Computed properties of MgCdAt4 (I41/a)

MgCdAt4 was derived from ZnAt2 (P42/nmc; itself a constructed crystal) by replacing Zn by Mg, then replacing 50% of the Mg by Cd in an ordered pattern.

VASP relaxed the cell in HSE06+D3, with PBE PAW potentials (Mg, Cd, At), a 450 eV cutoff, Gaussian smearing of 0.02 eV, 25% exact exchange screened at 0.2 1/Å, and energies, forces and stresses corrected to twice the k-points along each axis by r2SCAN's change. That geometry also served for PBEsol+D3(BJ)+SOC (VASP). A copy was also relaxed with r2SCAN+D3(BJ) (our DFT code).

Computing times, on virtual CPUs of a shared AMD EPYC server
Method | k-points | One run
HSE06+D3 (VASP) | 2×2×2 | not given
r2SCAN+D3(BJ) (our DFT code) | 4×4×4 | 1.8 min on 2 CPUs
PBEsol+D3(BJ)+SOC (VASP) | 4×4×4 | not given
r2SCAN+D4 (VASP) | 4×4×4 | not given
rMGGAC (VASP) | 4×4×4 | not given
HSEsol (VASP) | 2×2×2 | not given
One run is the wall time to compute the 12-atom cell from scratch, at fixed geometry with those k-points, plus any analysis of its bands, orbitals and charges, which differs between methods. Semilocal runs correct the energies, forces and stresses of HSE06+D3 (VASP) for a coarse k-mesh, and a single run's time leaves them out.

Spin-orbit coupling splits the 6p bands of At by 2 eV or more, so the gaps, masses and densities of states of a method without it are rough. HSE06+D3 (VASP): In tests on layered crystals, this functional mostly had a layer's own lattice within 1%, but put the layers 2 to 3% too far apart. The HSE06+D3 k-mesh is coarse, which can put its gap about 0.1 eV off.

Method | Band gap (eV) | Formation energy (eV/atom) | Volume per atom (Å³) | Harmonic-mean electron mass (m_e)
HSE06+D3 | 2.53 | n/a | 45.02 | n/a
r2SCAN+D3(BJ) | 2.06 | −0.977 | 43.79 | 0.202
PBEsol+D3(BJ)+SOC | 0.83 | n/a | n/a | n/a

In HSE06+D3 the conduction edge is mainly Cd s, At p and At s.

At 0 K, HSE06+D3 finds no imaginary vibration at the zone centre.

{"space_group": "I41/a (No. 88, origin choice 1)", "abc_angstrom": [6.308, 6.308, 27.15], "angles": [90, 90, 90], "sites": [["Cd", "4a", 0, 0, 0], ["Mg", "4b", 0, 0, 0.5], ["At", "16f", 0.2545, 0.2554, 0.0662]]}

Mg has 4 At at 2.83 Å; Cd has 4 At at 2.90 Å.